Relaxed point defects in TiSrAu2O4 (C2/c)

Each is one defect in a periodic cell, named by the atoms that it adds and removes. Nearby atoms may have rearranged, and its site needn't be the most stable one. Unless it was free, the lattice is the bulk crystal's, which may come from another functional.

O in place of one Au atom (Au19O41Sr10Ti10, charge -2, atomic moments summing to 0.9 μB), loosely relaxed in r2SCAN:
80
Lattice="-7.8272 -3.504 5.4166 3.2243 -3.504 10.9692 -6.2929 10.5121 -0.0453" pbc="T T T"
Sr -6.458 7.926 1.331
Ti -0.484 0.787 1.392
O -1.773 2.047 1.628
O -1.712 -0.773 2.009
O 0.054 0.374 3.167
O -6.156 4.233 3.284
O -6.224 1.316 3.683
Au -4.241 4.542 3.819
Au -10.639 7.95 3.832
O -6.331 8.17 3.758
Ti -1.244 -0.804 4.003
Sr -7.733 6.084 3.964
Ti -7.51 2.609 4.14
Au -4.301 0.953 4.179
Au -4.407 7.867 4.259
O -8.771 8.302 4.402
O -8.703 1.193 4.514
O -2.419 0.59 4.813
O -8.766 4.056 4.861
O -13.241 6.434 5.825
O -0.648 -0.588 5.943
O -7.029 2.833 6.074
O -6.937 5.707 6.294
Au -11.335 6.153 6.431
Sr -1.964 4.325 6.524
O -7.063 -1.241 6.577
Au -5.103 2.524 6.645
Au 1.164 -1.148 6.739
Ti -1.872 0.876 6.691
Sr -1.73 -2.575 6.798
Ti -8.175 4.375 6.768
Au -5.094 -0.932 6.931
Au -11.326 2.679 6.862
Au -5.043 6.038 6.857
Sr -8.582 0.774 7.009
O -9.417 5.836 6.953
O -3.171 2.21 7.097
O -3.168 -0.627 7.504
O -9.471 3.048 7.543
O -3.155 6.301 7.523
O -1.418 0.567 8.679
O -7.795 4.354 8.737
O -7.6 1.548 9.091
O -1.547 -2.288 9.229
Au -5.873 4.553 9.397
Ti -2.761 6.141 9.449
Sr -9.365 6.182 9.386
Ti -2.785 -0.855 9.478
Au 0.438 0.838 9.453
Sr -2.593 2.595 9.463
Ti -8.929 2.779 9.485
Au -5.7 1.266 9.587
O -10.134 1.39 9.614
Au 0.411 -2.6 9.669
O -4.077 -2.091 9.752
Sr -6.493 -1.666 9.841
O -3.923 4.724 9.908
O 2.331 -2.917 10.283
O -3.906 0.691 10.299
O -10.306 4.123 10.299
O -8.488 2.908 11.444
O -2.313 -0.624 11.5
O -2.327 -4.718 11.804
O -5.951 -2.544 11.917
O -8.473 -1.238 11.886
O -2.143 2.222 11.87
Au -0.432 -1.034 12.115
Au -6.571 2.614 12.065
Ti -9.746 4.344 12.223
Au -0.385 -4.51 12.316
Sr -3.615 -2.581 12.259
Ti -3.376 0.876 12.326
O -4.63 2.294 12.527
O -4.745 -4.927 12.754
Au -6.713 -0.668 12.78
O -4.736 -0.436 13.257
O -9.28 4.1 14.139
O -9.296 1.267 14.483
Sr -4.128 -4.427 15.108
Au -7.423 0.9 15.109

Sr in place of one O atom (Au20O39Sr11Ti10, charge +2), loosely relaxed in r2SCAN:
80
Lattice="-7.8272 -3.504 5.4166 3.2243 -3.504 10.9692 -6.2929 10.5121 -0.0453" pbc="T T T"
O -5.522 5.824 1.121
Sr -6.955 7.916 1.261
Ti -0.398 0.787 1.398
O -1.745 2.105 1.639
Au -3.627 6.29 1.593
O -1.725 -0.589 2.2
O -6.143 4.062 3.24
Au -4.215 4.518 3.616
O -6.181 8.344 3.613
O -6.204 1.261 3.681
Au -10.562 7.898 3.875
Sr -1.535 2.428 4.046
Ti -1.166 -0.886 4.1
Sr -7.164 6.107 4.078
Ti -7.351 2.659 4.186
Au -10.472 4.591 4.211
Au -4.375 0.814 4.314
O -8.676 1.291 4.334
O -8.63 8.163 4.34
O -8.594 4.208 4.841
O -2.514 0.448 4.985
Au -4.189 3.311 5.859
O -13.301 6.364 6.012
O -0.717 -0.689 6.066
O -7.044 2.712 6.102
O -7.097 -1.233 6.505
O -0.699 2.131 6.454
O -6.939 5.713 6.525
Au 1.148 -1.032 6.733
Sr -8.776 0.897 6.718
Ti -8.2 4.339 6.746
Au -11.398 6.029 6.691
Sr -2.077 -2.618 6.816
Au -5.134 -1.103 6.905
Ti -1.903 0.77 6.863
Au -5.008 6.004 6.993
O -9.454 5.704 7.183
O -3.125 2.259 7.365
O -3.292 -0.593 7.623
O -9.511 3.034 7.598
O -3.101 6.331 7.594
Sr -5.297 1.657 8.063
O -1.396 0.511 8.732
O -7.811 -2.876 8.77
O -7.661 4.037 8.788
O -1.449 -2.161 9.197
Au -5.901 -2.544 9.39
Au -5.774 4.43 9.413
Ti -2.704 6.162 9.549
Ti -2.749 -0.816 9.606
O -10.077 1.312 9.592
Ti -9.096 2.918 9.559
Au -12.114 4.57 9.572
Sr -8.78 6.183 9.574
Au 0.468 -2.556 9.685
Sr -2.155 2.622 9.7
O -3.826 4.663 9.812
O -3.964 -2.226 9.865
Au -7.074 0.73 10.096
O -3.853 0.783 10.265
O -10.246 4.234 10.251
O 2.349 -2.951 10.362
O -2.315 -0.675 11.533
O -8.524 3.077 11.46
O -2.323 -4.649 12.047
Au -0.437 -1.078 12.135
Au -6.643 2.687 12.138
Ti -3.598 0.855 12.185
Sr -3.764 -2.585 12.289
Sr -9.424 0.948 12.284
Au -6.624 -0.917 12.422
Ti -9.757 4.401 12.364
Au -0.404 -4.349 12.544
O -4.798 -4.862 12.724
O -4.787 2.227 12.701
O -4.753 -0.512 13.081
O -9.263 4.16 14.231
Au -7.304 -2.679 14.711
O -9.15 1.411 14.665
Sr -4.179 -4.393 15.101

Sr in place of one O atom (Au20O39Sr11Ti10, charge +4), loosely relaxed in r2SCAN:
80
Lattice="-7.8272 -3.504 5.4166 3.2243 -3.504 10.9692 -6.2929 10.5121 -0.0453" pbc="T T T"
O -5.577 5.87 1.125
Ti -0.535 0.811 1.367
Au -3.701 6.338 1.642
O -1.818 2.122 1.82
O -1.74 -0.544 2.189
O -6.047 4.06 3.163
O -6.184 8.295 3.537
O -6.102 1.351 3.627
Au -4.03 4.289 3.569
Au -10.502 7.821 3.769
Ti -1.098 -0.893 4.128
Ti -7.353 2.618 4.092
Sr -7.091 6.098 4.127
Sr -7.045 -0.867 4.225
Au -4.22 1.102 4.256
O -8.609 8.178 4.283
O -2.367 0.705 4.927
O -8.592 4.222 4.877
Au -5.259 3.856 5.852
O -0.739 -0.717 6.029
O -13.318 6.352 5.972
O -7.09 2.642 6.148
Sr -9.007 0.886 6.571
O -0.77 2.313 6.622
O -7.204 -1.125 6.666
Au 1.11 -1.088 6.749
Sr -2.156 4.415 6.739
O -7.098 5.866 6.699
Au -11.458 5.976 6.693
Sr -2.313 -2.584 6.756
Ti -8.31 4.363 6.781
Ti -2.072 0.911 6.864
Au -5.239 -0.971 7.037
Au -5.165 6.228 7.154
O -9.548 5.668 7.274
O -3.219 2.235 7.384
O -3.334 -0.535 7.628
O -9.569 3.035 7.576
O -3.217 6.447 7.631
Sr -5.389 1.793 8.105
O -7.68 -3.023 8.689
O -1.387 0.517 8.722
O -7.652 3.87 8.813
O -1.343 -2.119 9.092
Au -5.735 -2.82 9.216
Au -5.774 4.419 9.437
Ti -2.627 -0.843 9.538
O -9.862 1.182 9.542
Au -12.122 4.636 9.545
Sr -8.692 -1.031 9.575
Ti -9.243 2.98 9.551
Sr -8.489 6.176 9.608
O -3.806 -2.416 9.722
Au 0.562 -2.436 9.655
Sr -2.103 2.638 9.687
O -3.828 4.716 9.786
O -3.848 0.836 10.223
Au -5.661 -0.37 10.34
O -10.262 4.351 10.269
O 2.416 -2.82 10.375
O -8.593 2.892 11.355
O -2.361 -0.709 11.485
Au -6.729 2.437 12.009
O -2.342 -4.659 12.087
Sr -3.878 -2.612 12.232
Au -0.498 -1.121 12.194
Sr -3.895 4.396 12.205
Ti -3.54 0.887 12.255
Ti -9.83 4.424 12.355
Au -0.437 -4.288 12.593
Au -6.746 -0.772 12.689
O -4.856 2.135 12.666
O -4.821 -4.843 12.813
O -4.787 -0.517 13.202
O -9.211 4.094 14.175
O -9.144 1.398 14.532
Au -7.26 -2.773 14.632
Ti -10.45 2.665 14.993
Au -7.246 1.112 15.138
O -5.371 -2.332 15.19

Sr in place of one O atom (Au20O39Sr11Ti10, charge -2), loosely relaxed in r2SCAN:
80
Lattice="-7.8272 -3.504 5.4166 3.2243 -3.504 10.9692 -6.2929 10.5121 -0.0453" pbc="T T T"
O -5.868 9.804 0.424
Ti -0.721 0.929 1.069
Au -3.687 2.632 1.204
O -5.658 5.808 1.185
Sr -7.347 8.022 1.362
Au -3.709 6.082 1.59
O -1.767 2.388 1.691
O -0.668 0.165 2.791
Au -3.693 -1.487 3.073
O -6.178 4.002 3.273
O -5.795 8.422 3.307
O -6.045 1.316 3.646
Au -4.249 4.234 3.84
Sr -6.754 -1.023 4.14
Ti -7.356 2.588 4.08
Sr -7.07 6.054 4.17
Au -4.126 1.036 4.288
O -2.342 4.574 4.335
Ti -0.651 -0.826 4.435
O -7.99 8.263 4.405
Au -10.664 7.065 4.643
O -8.764 4.082 4.873
O -2.288 0.604 5.058
O -7.004 2.821 5.965
O -0.749 -0.671 6.393
O -7.089 -1.369 6.586
O -0.836 2.339 6.619
O -7.278 5.769 6.572
Sr -8.41 0.916 6.681
Au -5.177 2.447 6.738
Sr -2.32 -2.593 6.75
Sr -2.324 4.331 6.758
Ti -8.564 4.368 6.811
Au 1.139 -1.085 6.961
Ti -1.97 0.867 6.991
Au -5.347 6.05 7.036
Au -5.228 -0.887 7.242
O -3.299 2.15 7.401
O -9.72 5.628 7.4
Sr -12.019 6.439 7.489
O -9.608 2.821 7.565
O -3.448 6.294 7.583
O -3.311 -0.565 7.77
O -7.798 3.932 8.68
O -1.398 0.6 8.874
O -1.422 -2.213 9.05
O -7.726 1.175 9.056
Au -5.875 4.188 9.27
Au 0.51 -2.356 9.511
Sr -8.779 -1.064 9.48
Ti -2.776 6.102 9.483
Ti -2.726 -0.947 9.636
Ti -8.941 2.531 9.558
Sr -8.594 6.045 9.609
Au -5.842 0.92 9.69
Sr -2.525 2.58 9.749
Au -11.995 4.308 9.684
O -4.008 4.604 9.839
O -3.777 -2.389 9.884
O 2.416 -2.596 10.101
Au -6.244 -2.635 10.201
O -10.17 3.947 10.342
O -3.983 0.631 10.413
O -8.568 2.645 11.476
O -2.367 -0.671 11.582
Au -0.01 -3.764 11.812
O -2.47 -4.816 11.989
Au -6.741 2.357 12.244
Sr -3.775 -2.697 12.3
Ti -3.629 0.817 12.34
Ti -9.868 4.312 12.284
Au -6.732 -0.83 12.537
O -4.792 -4.861 12.915
O -4.844 2.167 12.871
O -4.799 -0.597 13.137
O -9.391 3.846 14.058
O -9.341 1.202 14.556
Au -7.272 -2.667 14.815
O -5.301 -2.41 15.223
Au -7.438 0.867 15.167

Sr in place of one O atom (Au20O39Sr11Ti10, charge -1, atomic moments summing to 0.8 μB), loosely relaxed in r2SCAN:
80
Lattice="-7.8272 -3.504 5.4166 3.2243 -3.504 10.9692 -6.2929 10.5121 -0.0453" pbc="T T T"
O -5.89 9.805 0.441
Ti -0.707 0.93 1.085
Au -3.673 2.636 1.185
O -5.673 5.809 1.187
Au -3.721 6.084 1.59
O -1.766 2.376 1.708
O -0.551 0.239 2.866
Au -3.718 -1.46 3.113
O -6.19 3.989 3.255
O -5.791 8.433 3.324
O -6.052 1.32 3.689
Au -4.263 4.224 3.825
Sr -6.801 -1.012 4.138
Ti -7.384 2.59 4.086
Sr -7.072 6.038 4.161
Au -4.138 1.037 4.325
O -2.36 4.576 4.333
Ti -0.656 -0.855 4.433
O -8.017 8.264 4.358
Au -10.679 7.064 4.642
O -8.763 4.076 4.857
O -2.29 0.6 5.066
O -7.01 2.824 5.968
O -0.723 -0.687 6.373
O -7.083 -1.364 6.58
O -0.837 2.342 6.627
O -7.277 5.767 6.563
Sr -2.318 -2.608 6.737
Sr -8.411 0.915 6.691
Au -5.186 2.445 6.744
Sr -2.354 4.336 6.76
Ti -8.563 4.364 6.809
Au 1.172 -1.052 6.938
Ti -1.991 0.868 6.987
Au -5.351 6.069 7.036
Au -5.223 -0.882 7.207
O -3.305 2.142 7.404
O -9.721 5.626 7.391
Sr -12.015 6.452 7.491
O -9.619 2.821 7.564
O -3.453 6.315 7.59
O -3.308 -0.57 7.736
O -7.801 3.926 8.671
O -1.409 0.579 8.862
O -1.458 -2.218 9.065
O -7.736 1.176 9.07
Au -5.878 4.187 9.257
Au 0.487 -2.351 9.503
Sr -8.784 -1.052 9.503
Ti -2.786 6.102 9.489
Ti -2.749 -0.934 9.61
Ti -8.961 2.529 9.551
Sr -8.607 6.023 9.604
Au -5.851 0.911 9.682
Sr -2.507 2.58 9.748
Au -11.986 4.317 9.687
O -4.01 4.597 9.828
O -3.843 -2.388 9.864
O 2.388 -2.584 10.118
Au -6.123 -2.597 10.333
O -10.161 3.962 10.339
O -3.989 0.626 10.394
O -2.345 -0.656 11.539
O -8.587 2.639 11.484
Au 0.02 -3.771 11.829
O -2.406 -4.857 11.995
Au -6.758 2.34 12.24
Sr -3.607 -2.694 12.323
Ti -3.637 0.812 12.331
Ti -9.837 4.297 12.288
Sr -4.126 4.486 12.318
Au -6.733 -0.849 12.534
O -4.756 -4.825 12.866
O -4.863 2.142 12.862
O -4.792 -0.637 13.106
O -9.405 3.857 14.078
O -9.345 1.212 14.558
Au -7.286 -2.677 14.808
Au -7.434 0.869 15.146
O -5.325 -2.404 15.233

Sr in place of one Ti atom (Au20O40Sr11Ti9, charge -2), loosely relaxed in r2SCAN:
80
Lattice="-7.8272 -3.504 5.4166 3.2243 -3.504 10.9692 -6.2929 10.5121 -0.0453" pbc="T T T"
Sr -0.466 0.841 1.339
Au -3.67 2.637 1.344
Au -3.651 6.227 1.608
O -1.876 2.568 2.159
O -1.864 -0.765 2.479
O -6.143 4.08 3.235
O -6.065 1.38 3.496
O -6.14 8.254 3.545
Au -4.225 4.372 3.826
Au -10.461 7.663 3.804
Ti -7.311 2.655 4.035
Ti -1.071 -0.922 4.189
Au -4.184 1.086 4.182
Sr -7.1 6.103 4.173
O -8.601 8.032 4.483
O -8.657 4.184 4.852
O -2.366 0.67 4.968
O -13.21 6.019 5.74
O -6.991 2.87 5.964
O -0.839 -0.794 6.194
O -6.98 -0.726 6.38
Sr -8.63 0.97 6.633
O -0.768 2.269 6.649
Au -11.416 5.83 6.614
O -7.123 5.855 6.6
Au -5.133 2.492 6.704
Sr -2.292 4.342 6.694
Au 1.079 -1.106 6.779
Ti -8.318 4.383 6.792
Sr -2.464 -2.609 6.872
Ti -1.992 0.815 6.867
Au -5.172 6.178 6.976
Au -5.139 -0.616 7.07
O -3.234 2.163 7.332
O -9.554 5.668 7.359
O -3.206 6.409 7.42
O -9.548 2.995 7.591
O -3.229 -0.505 7.753
O -7.644 4.043 8.664
O -1.332 0.541 8.82
O -7.66 -3.049 9.147
O -7.663 1.354 9.06
O -1.303 -2.16 9.153
Au -5.706 4.271 9.2
Au -5.7 -2.719 9.389
Au 0.652 -2.475 9.529
Ti -8.913 2.664 9.498
Sr -8.581 -0.879 9.637
Ti -2.552 -0.846 9.608
Au -5.744 1.076 9.632
Sr -2.241 2.621 9.644
Au -12.043 4.535 9.562
Sr -8.45 6.105 9.648
O -3.753 -2.352 9.742
O -3.799 4.624 9.689
O -10.153 1.276 9.754
O 2.576 -2.893 9.914
O -10.131 4.258 10.231
O -3.871 0.728 10.34
O -8.54 2.85 11.42
O -2.329 -0.692 11.543
O -2.376 -4.626 12.083
O -2.333 2.333 12.062
Sr -3.924 -2.596 12.171
Au -6.693 2.475 12.156
Ti -9.863 4.332 12.185
Sr -3.882 4.397 12.169
Ti -3.549 0.871 12.275
Au -6.697 -0.798 12.543
O -4.809 -4.849 12.701
Au -0.5 -4.362 12.725
O -4.79 2.191 12.766
O -4.769 -0.509 13.092
O -9.135 3.978 14.043
O -9.142 1.247 14.293
Au -7.213 -2.71 14.73
Ti -10.408 2.617 14.868
Sr -3.663 -4.4 14.994
Au -7.272 1 15.012
O -5.287 -2.324 15.147

Sr in place of one Au atom (Au19O40Sr11Ti10, charge +1), loosely relaxed in r2SCAN:
80
Lattice="-7.8272 -3.504 5.4166 3.2243 -3.504 10.9692 -6.2929 10.5121 -0.0453" pbc="T T T"
Au -3.431 2.718 0.991
Sr -6.569 7.882 1.288
Ti -0.398 0.851 1.362
Au -3.503 5.997 1.431
O -1.536 2.372 1.509
O -1.645 -0.695 2.034
O -6.202 4.095 3.231
O -0.195 0.752 3.284
O -6.167 8.414 3.681
Au -10.645 7.896 3.823
O -6.294 1.205 3.911
Ti -1.253 -0.838 3.991
Sr -1.776 2.604 3.953
Au -4.394 4.565 3.962
Ti -7.495 2.678 4.116
Sr -7.304 6.118 4.09
O -8.699 8.204 4.25
Au -4.414 0.741 4.397
O -8.745 1.371 4.577
O -2.531 4.918 4.585
O -8.682 4.179 4.841
O -2.493 0.447 4.931
O -0.696 -0.688 6.033
O -6.865 3.016 5.986
O -13.254 6.412 5.955
O -6.888 -1.363 6.422
Au -4.917 2.728 6.531
O -7.052 5.806 6.54
Sr -2.199 -2.594 6.726
Au 1.173 -1.017 6.749
Au -11.401 6.052 6.672
Ti -1.765 0.838 6.809
Ti -8.254 4.346 6.799
Sr -7.799 0.934 6.916
Au -5.038 -0.979 7.031
O -2.982 2.32 6.973
Au -5.081 6.068 6.957
O -9.517 5.674 7.25
O -9.428 2.791 7.528
O -3.132 6.33 7.534
O -3.196 -0.549 7.686
O -1.42 0.728 8.73
O -7.685 3.976 8.682
O -1.339 -2.149 8.995
Au -5.815 4.366 9.335
O -7.916 1.113 9.354
Sr -2.95 2.554 9.427
Ti -9.062 2.666 9.52
Au 0.511 -2.57 9.62
Ti -2.637 -0.906 9.557
Au -12.086 4.543 9.605
Sr -8.603 6.097 9.559
Sr -5.991 -2.558 9.79
Au -5.983 0.812 9.836
O -3.949 4.795 9.888
O -3.682 -2.338 10.032
O -10.195 4.219 10.228
O 2.335 -2.953 10.37
O -4.044 0.538 10.37
O -2.135 -0.533 11.435
O -8.458 2.995 11.407
O -8.334 -1.381 11.64
O -2.213 2.194 11.858
O -2.226 -4.826 11.995
Au -6.565 2.685 12.077
Ti -9.828 4.353 12.22
Sr -9.336 0.9 12.265
Ti -3.463 0.853 12.261
Au -0.299 -4.554 12.415
Sr -3.044 -2.559 12.453
Au -6.513 -1.018 12.452
O -4.703 -4.715 12.617
O -4.682 2.239 12.645
O -4.641 -0.704 13.099
O -9.339 4.133 14.192
O -9.301 1.22 14.697
Au -7.405 -2.427 14.91
Sr -4.467 -4.387 15.027
Ti -10.518 2.658 14.952
Au -7.383 0.927 15.215

Ti in place of one O atom (Au20O39Sr10Ti11, charge +2), loosely relaxed in r2SCAN:
80
Lattice="-7.8272 -3.504 5.4166 3.2243 -3.504 10.9692 -6.2929 10.5121 -0.0453" pbc="T T T"
Ti -1.032 1.064 1.068
Au -3.719 2.697 1.213
O -5.688 5.948 1.236
Au -3.713 6.208 1.653
O -1.839 2.51 1.821
O -0.763 0.18 2.83
O -6.167 4.043 3.213
O -6.071 8.482 3.532
O -6.126 1.366 3.616
Au -10.496 7.765 3.713
Au -4.233 4.274 3.788
Ti -7.433 2.685 3.99
Sr -6.978 6.112 4.123
Sr -6.929 -0.918 4.178
Au -4.244 1.082 4.183
O -8.607 8.142 4.308
Ti -1.399 -0.798 4.434
O -8.627 4.19 4.767
O -2.428 0.671 4.972
O -6.991 2.897 5.957
O -0.784 -0.811 6.148
O -13.392 6.128 6.087
Au -11.365 5.735 6.395
O -0.814 2.258 6.539
O -7.217 -1.414 6.649
O -7.111 5.862 6.555
Sr -8.388 0.98 6.693
Au -5.161 2.488 6.728
Sr -2.289 4.35 6.695
Au 1.155 -1.106 6.811
Ti -8.24 4.329 6.767
Sr -2.447 -2.66 6.856
Ti -2.077 0.901 7.007
Au -5.194 6.197 7.055
Au -5.309 -0.919 7.225
O -9.544 5.61 7.187
O -3.283 2.202 7.427
O -9.561 2.912 7.545
O -3.262 6.385 7.63
O -3.341 -0.541 7.703
Ti -6.908 -4.107 8.05
O -7.673 3.998 8.638
O -1.367 0.621 8.768
O -1.326 -2.103 8.999
O -7.685 1.307 9.077
Au -5.736 4.232 9.181
Au 0.586 -2.366 9.535
Sr -8.507 -0.983 9.514
Ti -8.982 2.609 9.472
Au -5.723 -2.628 9.576
Ti -2.619 -0.838 9.61
Au -11.992 4.543 9.649
Sr -8.429 6.101 9.639
O -10.151 1.141 9.703
Au -5.771 1.084 9.652
Sr -2.254 2.659 9.786
O -3.853 4.659 9.76
O -3.611 -2.331 9.926
O 2.482 -2.776 10.188
O -3.902 0.781 10.344
O -10.125 4.196 10.253
O -8.621 2.776 11.44
O -2.351 -0.56 11.529
O -2.278 -4.758 12.087
Sr -4.316 4.386 12.114
Au -0.075 -3.834 12.233
Au -6.804 2.371 12.202
Ti -9.721 4.391 12.233
Sr -3.714 -2.652 12.294
Ti -3.621 0.896 12.294
Au -6.721 -0.875 12.454
O -4.751 -4.859 12.783
O -4.91 2.155 12.853
O -4.806 -0.576 13.055
O -9.189 4.013 14.159
O -9.187 1.335 14.468
Au -7.245 -2.683 14.736
Ti -10.504 2.612 14.831
Au -7.257 1.021 14.985
O -5.331 -2.346 15.228

Ti in place of one O atom (Au20O39Sr10Ti11, charge +4), loosely relaxed in r2SCAN:
80
Lattice="-7.8272 -3.504 5.4166 3.2243 -3.504 10.9692 -6.2929 10.5121 -0.0453" pbc="T T T"
O -5.5 5.79 1.191
Au -3.672 2.439 1.339
Au -3.649 6.299 1.667
O -1.702 2.135 1.894
O -0.931 -0.512 2.41
Ti -5.431 9.278 2.416
O -6.187 4.141 3.307
O -6.127 1.422 3.681
Au -4.218 4.32 3.781
O -6.118 8.263 3.812
Sr -7.407 6.142 3.985
Au -10.55 7.906 3.967
Ti -7.424 2.752 4.073
Au -4.234 1.23 4.289
Ti -1.311 -0.755 4.406
Au -4.22 7.775 4.386
O -8.676 8.332 4.556
O -2.318 0.766 4.877
O -8.692 4.146 4.859
O -7.056 2.799 6.049
O -13.164 6.286 5.972
O -0.548 -0.603 6.093
O -7.039 -1.09 6.427
O -6.878 5.717 6.365
Au -11.136 6.095 6.389
Ti -8.255 -2.447 6.596
Sr -8.723 0.955 6.639
O -0.818 2.341 6.621
Sr -2.434 4.315 6.648
Au -5.201 2.384 6.752
Ti -8.137 4.365 6.792
Au -5.033 6.201 6.933
Sr -1.688 -2.62 7.013
Au -5.084 -0.836 6.983
Ti -2.002 0.895 7.017
O -9.32 5.833 7.138
O -3.31 2.12 7.399
O -3.146 -0.652 7.59
O -9.545 3.048 7.601
O -3.161 6.47 7.641
O -7.705 4.135 8.696
O -1.403 0.603 8.818
O -7.603 1.363 8.939
Au -5.843 -2.853 8.968
Au -5.746 4.369 9.061
O -1.447 -2.211 9.379
Ti -8.924 2.582 9.436
Sr -8.4 -0.858 9.626
Ti -2.736 -0.826 9.635
O -10.076 1.071 9.593
Au -5.713 1.075 9.567
Sr -9.003 6.103 9.632
Au 0.48 -2.469 9.809
O -3.991 -2.152 9.843
Sr -2.455 2.708 9.792
O -3.919 4.809 9.824
O -10.133 3.999 10.323
O 2.42 -2.786 10.368
O -3.882 0.708 10.351
O -8.615 2.559 11.465
O -2.308 -0.643 11.597
O -8.027 5.271 11.818
Sr -5.396 4.789 11.916
Au -6.42 -4.508 12.098
Sr -4.021 -2.382 12.228
Au -6.754 2.199 12.157
Ti -9.535 4.181 12.232
Ti -3.511 0.946 12.314
O -4.421 -4.812 12.482
Au -6.768 -0.718 12.594
O -4.783 2.356 12.586
Au -1.172 -3.723 13.134
O -4.851 -0.368 13.171
O -9.166 4.051 14.224
O -9.216 1.299 14.468
Au -7.283 -2.662 14.722
Sr -3.935 -4.334 14.931
Ti -10.43 2.599 14.894
Au -7.312 0.98 15.062
O -5.368 -2.281 15.162

Ti in place of one O atom (Au20O39Sr10Ti11, charge -2), loosely relaxed in r2SCAN:
80
Lattice="-7.8272 -3.504 5.4166 3.2243 -3.504 10.9692 -6.2929 10.5121 -0.0453" pbc="T T T"
Ti -0.429 0.821 1.338
Au -3.602 2.352 1.283
Au -3.667 6.164 1.476
O -1.684 2.135 1.859
O -1.72 -0.593 2.171
O -6.059 3.994 3.252
O -6.179 8.308 3.52
O -6.143 1.324 3.593
Au -4.089 4.2 3.716
Ti -7.428 2.655 3.848
Au -10.485 7.793 3.817
Ti -1.158 -0.89 4.018
Sr -6.943 6.062 4.15
Au -4.231 1.005 4.161
O -8.568 8.111 4.316
O -8.554 1.191 4.391
O -2.36 0.595 4.842
O -8.476 4.084 4.802
O -0.718 -0.686 6.003
O -13.362 6.292 5.99
O -7.059 -1.258 6.482
O -7.114 5.751 6.549
O -0.769 2.298 6.612
Au -11.488 6.026 6.64
Au -5.056 2.371 6.696
O -7.048 2.824 6.679
Sr -2.323 4.398 6.735
Sr -2.15 -2.599 6.788
Au 1.112 -1.058 6.77
Ti -1.914 0.74 6.839
Sr -8.573 0.856 6.815
Ti -8.492 4.427 6.753
Au -5.127 -0.85 6.998
O -3.15 2.117 7.184
O -9.602 5.832 7.249
Au -5.228 6.085 7.236
O -9.632 2.941 7.464
O -3.186 -0.576 7.594
O -3.279 6.422 7.751
O -7.679 -2.989 8.693
O -1.31 0.503 8.725
Ti -6.621 3.112 8.672
O -8.076 4.24 8.668
O -1.363 -2.125 9.125
Au -5.78 -2.62 9.279
Au -6.125 0.558 9.253
Au -12.112 4.67 9.531
Sr -8.709 -1.012 9.622
Ti -2.638 -0.798 9.622
O -9.969 1.093 9.594
Sr -2.165 2.598 9.567
Ti -9.236 2.877 9.591
Au 0.564 -2.418 9.696
Sr -8.67 6.244 9.673
O -3.879 -2.235 9.796
O -3.5 4.577 9.76
Au -5.833 5.289 9.983
O -3.701 0.684 10.334
O -10.273 4.476 10.27
O 2.447 -2.822 10.38
Au -6.265 2.61 11.147
O -8.952 2.857 11.477
O -2.245 -0.836 11.566
O -2.329 2.334 11.974
O -2.4 -4.687 12.17
Sr -3.862 -2.693 12.176
Ti -3.504 0.877 12.229
Sr -3.836 4.316 12.173
Ti -9.858 4.307 12.317
Au -6.693 -0.856 12.487
Au -0.456 -4.353 12.618
O -4.857 -4.854 12.832
O -4.704 2.043 12.89
O -4.752 -0.647 13.048
O -9.167 4.053 14.18
O -8.98 1.317 14.36
Au -7.222 -2.748 14.786
Au -7.122 1.012 15.025
Ti -10.34 2.558 14.992
Sr -3.868 -4.425 15.087

Ti in place of one O atom (Au20O39Sr10Ti11, charge +3, atomic moments summing to 0.8 μB), loosely relaxed in r2SCAN:
80
Lattice="-7.8272 -3.504 5.4166 3.2243 -3.504 10.9692 -6.2929 10.5121 -0.0453" pbc="T T T"
Ti -0.966 1.098 1.053
O -5.679 5.939 1.246
Au -3.738 2.673 1.255
Au -3.714 6.233 1.668
O -1.854 2.465 1.863
O -0.888 -0.082 2.584
O -6.158 4.035 3.221
O -6.006 8.457 3.5
O -6.087 1.368 3.645
Au -10.441 7.794 3.722
Au -4.225 4.277 3.787
Ti -7.413 2.676 4.002
Sr -6.971 6.112 4.099
Sr -6.893 -0.905 4.188
Au -4.189 1.095 4.176
O -8.539 8.221 4.261
Ti -1.268 -0.761 4.458
O -8.608 4.175 4.774
O -2.346 0.678 4.925
O -7.004 2.857 5.989
O -13.318 6.124 6.021
O -0.746 -0.808 6.215
Au -11.311 5.751 6.37
O -7.057 5.851 6.53
O -0.807 2.276 6.561
O -7.214 -1.437 6.679
Sr -8.532 1.009 6.664
Sr -2.329 4.35 6.7
Sr -2.382 -2.642 6.821
Au -5.168 2.45 6.755
Ti -8.18 4.332 6.771
Au 1.19 -1.118 6.875
Ti -2.037 0.897 7.023
Au -5.156 6.21 7.062
O -9.498 5.634 7.152
Au -5.303 -0.931 7.251
O -3.278 2.174 7.419
O -9.569 2.961 7.576
O -3.34 -0.558 7.688
O -3.229 6.407 7.654
Ti -6.885 -4.143 7.989
O -7.68 4.046 8.669
O -1.377 0.6 8.79
O -7.677 1.334 9.027
O -1.41 -2.15 9.079
Au -5.75 4.302 9.217
Sr -8.559 -0.901 9.534
Ti -8.961 2.618 9.477
Au 0.529 -2.418 9.558
Ti -2.71 -0.849 9.611
Au -5.774 1.091 9.631
Sr -8.67 6.097 9.579
Au -5.948 -2.647 9.699
O -10.143 1.149 9.7
Au -11.972 4.527 9.656
Sr -2.28 2.659 9.797
O -3.856 4.696 9.793
O -3.796 -2.281 9.93
O 2.463 -2.759 10.182
O -3.913 0.77 10.344
O -10.136 4.167 10.304
O -2.355 -0.576 11.531
O -8.614 2.755 11.457
Au -0.267 -3.697 11.966
O -2.227 -4.77 12.073
Sr -4.392 4.452 12.147
Au -6.792 2.362 12.203
Sr -3.699 -2.639 12.313
Ti -3.613 0.897 12.298
Ti -9.684 4.363 12.266
Au -6.708 -0.879 12.462
O -4.701 -4.864 12.797
O -4.895 2.174 12.84
O -4.797 -0.573 13.066
O -9.14 4.015 14.191
O -9.168 1.312 14.454
Au -7.244 -2.711 14.728
Ti -10.451 2.596 14.855
Au -7.234 1.001 14.978
O -5.319 -2.366 15.198
